Relaxed structures from a DFT study of Mo on Cu's site at the 1/2⟨110⟩ edge dislocation in Cu (Fm-3m)

They can include metastable forms and reference structures, such as a clean host or a free molecule. Learned potentials proposed many of the starting structures, and made any amorphous part.

The defect in the dipole's cell (Cu743Mo), relaxed in PBEsol with the first 504 atoms held:
744
Lattice="39.2928 0 0 0.0652 24.6673 2.1821 0 0 8.7284" pbc="T T T"
Cu 5.089 1.185 0.643
Cu 7.713 1.241 0.63
Cu 12.999 1.242 0.629
Cu 15.63 1.194 0.639
Cu 10.354 1.254 0.627
Cu 18.799 7.198 0.646
Cu 26.096 0.787 0.714
Cu 28.706 0.751 0.716
Cu 23.487 0.863 0.704
Cu 20.872 0.974 0.684
Cu 2.47 1.083 0.664
Cu 18.251 1.096 0.66
Cu 4.413 7.314 0.707
Cu 16.393 7.328 0.745
Cu 6.801 7.376 0.841
Cu 14.007 7.36 0.882
Cu 9.194 7.347 0.952
Cu 11.606 7.337 0.968
Cu 11.69 3.262 1.247
Cu 1.09 3.043 1.344
Cu 19.637 3.057 1.338
Cu 3.714 3.163 1.313
Cu 6.355 3.248 1.277
Cu 14.358 3.248 1.267
Cu 17.007 3.177 1.303
Cu 9.016 3.266 1.251
Cu 25.071 9.005 1.345
Cu 27.552 8.967 1.328
Cu 27.433 2.8 1.384
Cu 30.016 2.782 1.385
Cu 32.599 2.797 1.386
Cu 35.184 2.846 1.381
Cu 22.25 2.94 1.364
Cu 24.846 2.852 1.379
Cu 37.776 2.931 1.367
Cu 22.6 9.085 1.366
Cu 20.147 9.207 1.397
Cu 3.089 9.328 1.43
Cu 17.708 9.346 1.448
Cu 22.742 15.31 1.433
Cu 5.526 9.432 1.498
Cu 15.269 9.433 1.52
Cu 20.303 15.45 1.482
Cu 15.375 15.643 1.532
Cu 17.848 15.568 1.511
Cu 7.921 15.679 1.546
Cu 12.893 15.679 1.548
Cu 10.399 9.442 1.607
Cu 12.832 9.444 1.587
Cu 7.966 9.455 1.571
Cu 10.407 15.689 1.554
Cu 10.356 5.27 1.825
Cu 13.034 5.269 1.841
Cu 4.961 5.233 1.935
Cu 15.742 5.24 1.909
Cu 7.671 5.276 1.856
Cu 21.044 5.02 2.031
Cu 38.989 5.01 2.039
Cu 2.3 5.124 2.001
Cu 18.425 5.138 1.986
Cu 28.745 4.833 2.072
Cu 31.298 4.831 2.073
Cu 23.625 4.925 2.056
Cu 26.189 4.862 2.068
Cu 33.853 4.858 2.071
Cu 36.414 4.918 2.061
Cu 23.883 11.112 2.106
Cu 26.346 11.054 2.075
Cu 21.429 11.22 2.137
Cu 24.061 17.325 2.143
Cu 18.982 11.357 2.171
Cu 4.266 11.46 2.203
Cu 6.72 11.522 2.248
Cu 16.533 11.468 2.212
Cu 21.652 17.459 2.234
Cu 24.803 23.457 2.235
Cu 22.181 23.559 2.213
Cu 19.561 23.681 2.189
Cu 3.9 23.779 2.171
Cu 16.947 23.789 2.17
Cu 6.506 23.856 2.16
Cu 9.114 23.892 2.158
Cu 11.727 23.894 2.159
Cu 14.338 23.862 2.16
Cu 9.175 11.532 2.286
Cu 11.625 11.528 2.291
Cu 14.078 11.518 2.26
Cu 19.193 17.585 2.266
Cu 6.636 17.729 2.274
Cu 14.188 17.732 2.275
Cu 16.699 17.677 2.273
Cu 9.154 17.755 2.276
Cu 11.671 17.755 2.277
Cu 3.779 1.138 2.835
Cu 6.399 1.22 2.817
Cu 14.316 1.224 2.814
Cu 16.941 1.15 2.831
Cu 9.031 1.251 2.81
Cu 11.678 1.251 2.809
Cu 24.998 6.94 2.784
Cu 27.512 6.899 2.781
Cu 30.03 6.886 2.78
Cu 32.547 6.896 2.782
Cu 35.064 6.934 2.784
Cu 22.495 7.017 2.787
Cu 37.572 7.008 2.784
Cu 0.765 7.115 2.794
Cu 20.02 7.13 2.805
Cu 3.209 7.248 2.841
Cu 25.143 13.148 2.826
Cu 24.791 0.82 2.893
Cu 27.4 0.765 2.898
Cu 22.18 0.915 2.877
Cu 1.16 1.023 2.858
Cu 19.562 1.036 2.854
Cu 17.591 7.269 2.869
Cu 22.69 13.235 2.871
Cu 20.244 13.369 2.907
Cu 17.794 13.494 2.938
Cu 5.608 7.36 2.953
Cu 15.2 7.36 2.996
Cu 5.47 13.57 2.965
Cu 7.936 13.607 2.993
Cu 10.403 13.612 3.007
Cu 12.869 13.604 2.997
Cu 15.334 13.572 2.97
Cu 20.692 19.578 3.042
Cu 18.099 19.684 3.009
Cu 7.864 19.8 2.985
Cu 10.417 19.815 2.985
Cu 12.971 19.803 2.987
Cu 15.529 19.76 2.993
Cu 12.81 7.347 3.118
Cu 7.995 7.365 3.088
Cu 23.334 19.458 3.099
Cu 10.399 7.336 3.155
Cu 7.683 3.263 3.444
Cu 10.353 3.264 3.428
Cu 13.026 3.259 3.437
Cu 20.946 2.996 3.534
Cu 39.077 2.984 3.539
Cu 2.4 3.104 3.512
Cu 18.324 3.12 3.504
Cu 5.032 3.214 3.477
Cu 15.685 3.222 3.467
Cu 23.833 9.04 3.537
Cu 26.311 8.982 3.518
Cu 28.795 8.958 3.506
Cu 26.14 2.821 3.565
Cu 28.725 2.787 3.567
Cu 31.308 2.786 3.568
Cu 33.891 2.817 3.567
Cu 23.549 2.892 3.555
Cu 36.479 2.884 3.558
Cu 21.371 9.142 3.562
Cu 1.87 9.259 3.587
Cu 18.926 9.278 3.602
Cu 4.307 9.389 3.643
Cu 23.96 15.253 3.582
Cu 21.523 15.38 3.643
Cu 14.05 9.445 3.74
Cu 16.489 9.4 3.664
Cu 6.747 9.452 3.719
Cu 19.077 15.513 3.68
Cu 16.613 15.611 3.704
Cu 6.678 15.664 3.721
Cu 9.164 15.687 3.733
Cu 11.65 15.686 3.735
Cu 14.135 15.665 3.723
Cu 22.108 21.536 3.732
Cu 19.487 21.659 3.703
Cu 6.545 21.821 3.673
Cu 14.296 21.827 3.674
Cu 16.885 21.76 3.683
Cu 9.128 21.856 3.671
Cu 11.711 21.858 3.672
Cu 9.183 9.448 3.778
Cu 11.615 9.441 3.786
Cu 24.745 21.429 3.769
Cu 9.018 5.274 4.016
Cu 11.693 5.269 4.009
Cu 17.093 5.196 4.133
Cu 6.315 5.265 4.074
Cu 14.385 5.262 4.051
Cu 24.909 4.889 4.246
Cu 35.132 4.884 4.25
Cu 22.338 4.968 4.228
Cu 37.699 4.961 4.234
Cu 0.993 5.065 4.204
Cu 19.741 5.077 4.194
Cu 3.622 5.183 4.154
Cu 27.468 4.844 4.253
Cu 30.021 4.828 4.255
Cu 32.575 4.841 4.255
Cu 25.114 11.077 4.273
Cu 22.654 11.16 4.304
Cu 20.205 11.288 4.336
Cu 5.203 23.822 4.347
Cu 15.642 23.831 4.346
Cu 7.809 23.879 4.34
Cu 10.42 23.897 4.341
Cu 13.033 23.882 4.341
Cu 17.758 11.419 4.373
Cu 5.492 11.499 4.407
Cu 15.305 11.501 4.418
Cu 22.862 17.388 4.38
Cu 20.428 17.526 4.438
Cu 26.115 23.425 4.424
Cu 23.492 23.503 4.407
Cu 20.87 23.62 4.383
Cu 18.253 23.739 4.361
Cu 7.948 11.531 4.452
Cu 10.4 11.53 4.475
Cu 12.851 11.526 4.461
Cu 17.949 17.636 4.453
Cu 7.895 17.745 4.457
Cu 12.93 17.747 4.459
Cu 15.445 17.709 4.456
Cu 10.413 17.758 4.459
Cu 20.872 0.974 5.048
Cu 2.47 1.083 5.029
Cu 18.251 1.096 5.024
Cu 5.089 1.185 5.007
Cu 7.713 1.241 4.994
Cu 12.999 1.242 4.993
Cu 15.63 1.194 5.003
Cu 10.354 1.254 4.991
Cu 26.254 6.915 4.964
Cu 28.771 6.889 4.962
Cu 31.288 6.888 4.963
Cu 33.806 6.911 4.966
Cu 23.744 6.974 4.967
Cu 36.32 6.966 4.966
Cu 21.253 7.069 4.975
Cu 38.819 7.058 4.969
Cu 1.993 7.179 4.992
Cu 18.799 7.198 5.011
Cu 23.916 13.183 5.031
Cu 26.096 0.787 5.079
Cu 28.706 0.751 5.08
Cu 23.487 0.863 5.068
Cu 4.413 7.314 5.071
Cu 16.393 7.328 5.109
Cu 21.467 13.3 5.072
Cu 19.02 13.436 5.105
Cu 16.565 13.54 5.136
Cu 6.801 7.376 5.206
Cu 14.007 7.36 5.246
Cu 6.703 13.594 5.162
Cu 9.17 13.612 5.185
Cu 11.636 13.61 5.187
Cu 14.101 13.593 5.167
Cu 22.005 19.517 5.248
Cu 19.391 19.634 5.205
Cu 16.812 19.727 5.182
Cu 6.586 19.781 5.169
Cu 9.141 19.811 5.166
Cu 11.694 19.812 5.167
Cu 14.249 19.785 5.171
Cu 9.194 7.347 5.316
Cu 11.606 7.337 5.332
Cu 24.681 19.411 5.322
Cu 6.355 3.248 5.641
Cu 14.358 3.248 5.632
Cu 9.016 3.266 5.615
Cu 11.69 3.262 5.612
Cu 27.433 2.8 5.749
Cu 35.184 2.846 5.746
Cu 22.25 2.94 5.728
Cu 24.846 2.852 5.743
Cu 37.776 2.931 5.731
Cu 1.09 3.043 5.708
Cu 19.637 3.057 5.702
Cu 3.714 3.163 5.677
Cu 17.007 3.177 5.668
Cu 25.071 9.005 5.709
Cu 27.552 8.967 5.693
Cu 22.6 9.085 5.73
Cu 30.016 2.782 5.75
Cu 32.599 2.797 5.75
Cu 20.147 9.207 5.761
Cu 3.089 9.328 5.794
Cu 17.708 9.346 5.812
Cu 22.742 15.31 5.798
Cu 20.303 15.45 5.846
Cu 5.526 9.432 5.862
Cu 15.269 9.433 5.884
Cu 7.966 9.455 5.936
Cu 15.375 15.643 5.896
Cu 17.848 15.568 5.875
Cu 7.921 15.679 5.91
Cu 10.407 15.689 5.918
Cu 12.893 15.679 5.912
Cu 23.424 21.477 5.933
Cu 20.795 21.598 5.898
Cu 18.184 21.713 5.874
Cu 5.251 21.791 5.859
Cu 7.837 21.843 5.854
Cu 13.003 21.847 5.855
Cu 15.589 21.798 5.86
Cu 10.42 21.861 5.854
Cu 10.399 9.442 5.971
Cu 12.832 9.444 5.951
Cu 7.671 5.276 6.22
Cu 10.356 5.27 6.189
Cu 13.034 5.268 6.205
Cu 18.425 5.138 6.35
Cu 4.961 5.233 6.299
Cu 15.742 5.24 6.273
Cu 28.745 4.833 6.436
Cu 31.298 4.831 6.437
Cu 23.625 4.925 6.421
Cu 26.189 4.862 6.432
Cu 33.853 4.858 6.435
Cu 36.414 4.918 6.425
Cu 21.044 5.02 6.395
Cu 38.989 5.01 6.403
Cu 2.3 5.124 6.365
Cu 26.346 11.054 6.439
Cu 23.883 11.112 6.471
Cu 21.429 11.22 6.501
Cu 18.982 11.357 6.535
Cu 24.061 17.325 6.507
Cu 3.9 23.779 6.536
Cu 16.947 23.789 6.534
Cu 6.506 23.856 6.524
Cu 9.114 23.892 6.523
Cu 11.727 23.894 6.523
Cu 14.338 23.862 6.525
Cu 4.266 11.46 6.567
Cu 6.72 11.522 6.612
Cu 9.175 11.532 6.65
Cu 14.078 11.518 6.624
Cu 16.533 11.468 6.577
Cu 21.652 17.459 6.599
Cu 19.193 17.585 6.631
Cu 6.636 17.729 6.638
Cu 14.188 17.732 6.639
Cu 16.699 17.677 6.637
Cu 9.154 17.755 6.641
Cu 11.671 17.755 6.642
Cu 24.803 23.457 6.599
Cu 22.181 23.559 6.577
Cu 19.561 23.681 6.553
Cu 11.625 11.528 6.655
Cu 24.998 6.94 7.148
Cu 27.512 6.899 7.145
Cu 30.03 6.886 7.144
Cu 32.547 6.896 7.146
Cu 35.064 6.934 7.148
Cu 37.572 7.008 7.148
Cu 22.18 0.915 7.241
Cu 1.16 1.023 7.222
Cu 19.562 1.036 7.218
Cu 3.779 1.138 7.199
Cu 6.399 1.22 7.181
Cu 14.316 1.224 7.178
Cu 16.941 1.15 7.195
Cu 9.031 1.251 7.173
Cu 11.678 1.251 7.173
Cu 22.495 7.017 7.151
Cu 0.765 7.115 7.157
Cu 20.02 7.13 7.168
Cu 3.209 7.248 7.204
Cu 17.591 7.269 7.233
Cu 25.143 13.148 7.19
Cu 22.69 13.235 7.235
Cu 24.791 0.82 7.256
Cu 27.4 0.765 7.262
Cu 5.608 7.36 7.316
Cu 20.244 13.369 7.271
Cu 17.794 13.494 7.303
Cu 5.47 13.57 7.33
Cu 15.334 13.572 7.334
Cu 7.864 19.8 7.349
Cu 10.417 19.815 7.349
Cu 15.2 7.36 7.36
Cu 7.936 13.607 7.357
Cu 10.403 13.612 7.371
Cu 12.869 13.604 7.362
Cu 20.692 19.578 7.406
Cu 18.099 19.684 7.374
Cu 12.971 19.803 7.351
Cu 15.529 19.76 7.357
Cu 10.399 7.336 7.519
Cu 12.809 7.347 7.482
Cu 7.995 7.365 7.452
Cu 23.334 19.458 7.463
Cu 5.032 3.214 7.841
Cu 15.685 3.222 7.83
Cu 7.683 3.263 7.808
Cu 10.353 3.264 7.792
Cu 13.026 3.259 7.801
Cu 26.14 2.821 7.929
Cu 28.725 2.787 7.931
Cu 31.308 2.786 7.932
Cu 33.891 2.817 7.931
Cu 23.549 2.892 7.919
Cu 36.479 2.884 7.921
Cu 20.946 2.996 7.898
Cu 39.077 2.984 7.902
Cu 2.4 3.104 7.875
Cu 18.324 3.12 7.868
Cu 23.833 9.04 7.901
Cu 26.311 8.982 7.882
Cu 28.795 8.958 7.869
Cu 21.371 9.142 7.926
Cu 23.96 15.253 7.947
Cu 1.87 9.259 7.951
Cu 18.926 9.278 7.965
Cu 4.307 9.389 8.007
Cu 16.489 9.4 8.028
Cu 21.523 15.379 8.007
Cu 19.077 15.513 8.045
Cu 6.545 21.821 8.037
Cu 14.296 21.827 8.038
Cu 16.885 21.76 8.048
Cu 9.128 21.856 8.036
Cu 11.711 21.858 8.036
Cu 9.183 9.448 8.142
Cu 14.05 9.445 8.104
Cu 6.747 9.452 8.083
Cu 16.613 15.611 8.069
Cu 6.678 15.664 8.086
Cu 9.164 15.687 8.098
Cu 11.65 15.686 8.099
Cu 14.135 15.665 8.088
Cu 24.745 21.429 8.134
Cu 22.108 21.536 8.097
Cu 19.487 21.659 8.067
Cu 11.615 9.441 8.15
Cu 6.315 5.265 8.438
Cu 9.018 5.274 8.38
Cu 11.693 5.269 8.373
Cu 14.385 5.262 8.414
Cu 3.622 5.183 8.518
Cu 17.093 5.196 8.497
Cu 27.468 4.844 8.616
Cu 30.021 4.828 8.618
Cu 32.575 4.841 8.619
Cu 24.909 4.889 8.609
Cu 35.132 4.884 8.613
Cu 22.338 4.968 8.592
Cu 37.699 4.961 8.597
Cu 0.993 5.065 8.568
Cu 19.741 5.077 8.558
Cu 25.114 11.077 8.637
Cu 22.654 11.16 8.668
Cu 20.205 11.288 8.699
Cu 17.758 11.419 8.737
Cu 22.862 17.388 8.744
Cu 20.87 23.62 8.748
Cu 18.253 23.739 8.725
Cu 5.203 23.822 8.711
Cu 15.642 23.831 8.711
Cu 7.809 23.879 8.705
Cu 10.42 23.897 8.706
Cu 13.033 23.882 8.706
Cu 5.492 11.499 8.771
Cu 7.948 11.531 8.816
Cu 10.4 11.53 8.839
Cu 12.851 11.526 8.825
Cu 15.305 11.501 8.782
Cu 20.428 17.526 8.803
Cu 17.949 17.636 8.818
Cu 7.895 17.745 8.822
Cu 12.93 17.747 8.823
Cu 15.445 17.709 8.821
Cu 10.413 17.758 8.824
Cu 26.115 23.425 8.789
Cu 23.492 23.503 8.771
Cu 26.254 6.915 9.328
Cu 28.771 6.889 9.326
Cu 31.288 6.888 9.327
Cu 33.806 6.911 9.329
Cu 23.744 6.974 9.331
Cu 36.32 6.966 9.33
Cu 21.253 7.069 9.338
Cu 38.819 7.058 9.332
Cu 1.993 7.179 9.356
Cu 23.916 13.183 9.396
Cu 21.467 13.3 9.436
Cu 19.02 13.436 9.47
Cu 16.565 13.54 9.501
Cu 6.703 13.594 9.527
Cu 9.17 13.612 9.549
Cu 14.101 13.593 9.532
Cu 16.812 19.727 9.546
Cu 6.586 19.781 9.534
Cu 9.141 19.811 9.531
Cu 11.694 19.812 9.532
Cu 14.249 19.785 9.536
Cu 11.636 13.61 9.552
Cu 22.005 19.517 9.613
Cu 19.391 19.634 9.57
Cu 24.681 19.411 9.687
Cu 18.184 21.713 10.239
Cu 5.251 21.791 10.224
Cu 7.837 21.843 10.218
Cu 13.003 21.847 10.22
Cu 15.589 21.798 10.224
Cu 10.42 21.861 10.219
Cu 23.424 21.477 10.297
Cu 20.795 21.598 10.263
Cu 31.317 0.75 0.716
Cu 33.926 0.789 0.71
Cu 36.534 0.861 0.702
Cu 39.152 0.971 0.691
Cu 30.037 8.952 1.323
Cu 32.525 8.96 1.331
Cu 35.009 8.995 1.345
Cu 37.483 9.075 1.361
Cu 0.648 9.191 1.386
Cu 25.176 15.215 1.363
Cu 34.922 15.189 1.4
Cu 37.358 15.312 1.449
Cu 0.509 15.44 1.489
Cu 2.966 15.558 1.514
Cu 5.439 15.64 1.531
Cu 28.83 17.306 1.918
Cu 31.231 17.292 1.93
Cu 26.44 17.284 2.001
Cu 28.811 11.033 2.055
Cu 31.276 11.026 2.058
Cu 33.745 11.042 2.081
Cu 36.209 11.1 2.109
Cu 38.664 11.208 2.134
Cu 33.609 17.242 2.115
Cu 1.817 11.342 2.165
Cu 36.038 17.353 2.194
Cu 38.471 17.456 2.239
Cu 27.433 23.404 2.245
Cu 30.081 23.384 2.245
Cu 32.714 23.404 2.241
Cu 35.345 23.462 2.23
Cu 37.983 23.574 2.222
Cu 1.294 23.671 2.194
Cu 1.634 17.575 2.275
Cu 4.127 17.669 2.273
Cu 27.596 13.118 2.782
Cu 30.048 13.112 2.768
Cu 32.499 13.106 2.792
Cu 34.955 13.126 2.846
Cu 30.013 0.747 2.898
Cu 32.624 0.765 2.898
Cu 35.231 0.818 2.892
Cu 37.84 0.909 2.878
Cu 37.405 13.231 2.875
Cu 0.558 13.358 2.908
Cu 3.01 13.483 2.937
Cu 0.163 19.572 3.043
Cu 2.744 19.675 3.011
Cu 5.309 19.754 2.992
Cu 36.839 19.474 3.108
Cu 26.041 19.386 3.184
Cu 28.745 19.376 3.227
Cu 31.432 19.364 3.209
Cu 34.132 19.382 3.165
Cu 31.281 8.954 3.508
Cu 33.767 8.973 3.519
Cu 36.248 9.03 3.534
Cu 26.396 15.201 3.506
Cu 28.829 15.2 3.457
Cu 31.261 15.191 3.467
Cu 33.697 15.175 3.542
Cu 38.714 9.129 3.554
Cu 36.14 15.251 3.604
Cu 38.581 15.372 3.652
Cu 1.737 15.502 3.684
Cu 4.2 15.604 3.705
Cu 38.052 21.539 3.742
Cu 1.366 21.651 3.71
Cu 3.96 21.752 3.685
Cu 27.407 21.386 3.798
Cu 30.087 21.377 3.804
Cu 32.752 21.382 3.786
Cu 35.409 21.432 3.757
Cu 27.632 17.297 4.126
Cu 30.036 17.307 4.09
Cu 27.578 11.039 4.244
Cu 30.044 11.031 4.234
Cu 32.511 11.033 4.25
Cu 32.42 17.268 4.189
Cu 34.977 11.059 4.28
Cu 37.437 11.151 4.302
Cu 0.596 11.273 4.33
Cu 25.25 17.289 4.255
Cu 34.833 17.277 4.301
Cu 3.041 11.405 4.365
Cu 37.261 17.385 4.384
Cu 0.396 17.517 4.445
Cu 28.757 23.392 4.427
Cu 31.402 23.393 4.428
Cu 34.034 23.436 4.41
Cu 36.659 23.504 4.403
Cu 39.28 23.612 4.39
Cu 2.599 23.729 4.365
Cu 2.879 17.626 4.455
Cu 5.381 17.704 4.456
Cu 26.369 13.127 4.984
Cu 28.82 13.113 4.95
Cu 31.271 13.108 4.959
Cu 33.726 13.115 5
Cu 36.181 13.176 5.04
Cu 31.318 0.75 5.081
Cu 33.929 0.788 5.077
Cu 36.536 0.859 5.067
Cu 39.147 0.964 5.051
Cu 38.632 13.285 5.075
Cu 1.786 13.422 5.104
Cu 4.24 13.532 5.134
Cu 1.453 19.624 5.209
Cu 4.027 19.718 5.181
Cu 35.483 19.412 5.301
Cu 38.141 19.509 5.255
Cu 27.396 19.378 5.394
Cu 30.081 19.375 5.411
Cu 32.763 19.381 5.364
Cu 30.038 15.195 5.635
Cu 30.036 8.95 5.685
Cu 32.525 8.959 5.694
Cu 35.009 8.992 5.71
Cu 37.483 9.074 5.725
Cu 0.65 9.188 5.749
Cu 25.176 15.215 5.726
Cu 27.61 15.198 5.657
Cu 32.473 15.183 5.68
Cu 34.918 15.205 5.753
Cu 37.368 15.294 5.806
Cu 0.514 15.437 5.851
Cu 2.969 15.557 5.878
Cu 5.44 15.639 5.895
Cu 34.08 21.426 5.935
Cu 36.726 21.475 5.93
Cu 0.057 21.588 5.906
Cu 2.663 21.703 5.878
Cu 26.072 21.399 5.967
Cu 28.743 21.382 5.988
Cu 31.418 21.382 5.985
Cu 28.828 17.308 6.271
Cu 31.223 17.29 6.307
Cu 28.81 11.032 6.418
Cu 31.273 11.018 6.42
Cu 33.745 11.039 6.443
Cu 26.439 17.284 6.366
Cu 33.625 17.286 6.395
Cu 36.21 11.099 6.47
Cu 38.668 11.198 6.496
Cu 1.818 11.341 6.529
Cu 36.062 17.309 6.491
Cu 38.473 17.447 6.61
Cu 1.636 17.574 6.631
Cu 4.127 17.669 6.638
Cu 27.433 23.404 6.608
Cu 30.077 23.391 6.612
Cu 32.72 23.409 6.606
Cu 35.349 23.461 6.593
Cu 37.968 23.554 6.577
Cu 1.291 23.67 6.558
Cu 27.595 13.117 7.146
Cu 30.043 13.104 7.131
Cu 37.841 0.91 7.242
Cu 32.493 13.088 7.153
Cu 34.955 13.126 7.2
Cu 37.412 13.213 7.238
Cu 30.011 0.746 7.262
Cu 32.622 0.764 7.262
Cu 35.232 0.819 7.256
Cu 0.562 13.353 7.272
Cu 3.01 13.483 7.302
Cu 0.151 19.565 7.41
Cu 2.744 19.673 7.374
Cu 5.309 19.754 7.356
Cu 26.042 19.385 7.548
Cu 36.792 19.442 7.469
Cu 34.127 19.454 7.476
Cu 28.74 19.376 7.593
Cu 31.423 19.372 7.583
Cu 28.822 15.197 7.823
Cu 31.247 15.173 7.827
Cu 31.281 8.952 7.872
Cu 33.768 8.973 7.883
Cu 36.248 9.03 7.898
Cu 38.714 9.128 7.919
Cu 26.395 15.2 7.87
Cu 33.685 15.162 7.884
Cu 36.148 15.233 7.96
Cu 38.587 15.361 8.014
Cu 1.738 15.5 8.049
Cu 3.959 21.751 8.05
Cu 4.201 15.604 8.069
Cu 35.413 21.455 8.129
Cu 38.038 21.53 8.094
Cu 1.362 21.648 8.07
Cu 27.404 21.387 8.163
Cu 30.082 21.378 8.173
Cu 32.746 21.397 8.155
Cu 32.364 17.249 8.516
Cu 27.612 17.299 8.493
Cu 29.99 17.3 8.456
Cu 27.578 11.04 8.609
Cu 30.044 11.027 8.599
Cu 32.511 11.029 8.614
Cu 34.978 11.061 8.642
Cu 25.24 17.288 8.621
Cu 37.437 11.148 8.667
Cu 0.595 11.273 8.696
Cu 3.041 11.405 8.729
Mo 34.813 17.342 8.671
Cu 39.278 23.611 8.749
Cu 2.597 23.728 8.728
Cu 37.3 17.377 8.761
Cu 0.43 17.513 8.808
Cu 2.891 17.626 8.82
Cu 5.387 17.704 8.82
Cu 28.755 23.392 8.793
Cu 31.397 23.394 8.794
Cu 34.033 23.433 8.784
Cu 36.664 23.509 8.77
Cu 26.369 13.127 9.348
Cu 28.821 13.112 9.318
Cu 31.272 13.104 9.322
Cu 33.727 13.108 9.362
Cu 36.182 13.169 9.406
Cu 38.628 13.291 9.439
Cu 1.784 13.422 9.471
Cu 4.239 13.532 9.497
Cu 4.026 19.718 9.547
Cu 38.147 19.519 9.614
Cu 1.454 19.624 9.569
Cu 32.834 19.335 9.712
Cu 35.523 19.499 9.71
Cu 27.395 19.379 9.762
Cu 30.084 19.369 9.772
Cu 27.611 15.198 10.022
Cu 30.044 15.197 10.001
Cu 32.481 15.181 10.038
Cu 2.662 21.703 10.241
Cu 26.071 21.399 10.333
Cu 31.432 21.358 10.34
Cu 34.073 21.413 10.327
Cu 36.757 21.522 10.312
Cu 0.061 21.594 10.266
Cu 28.743 21.381 10.352
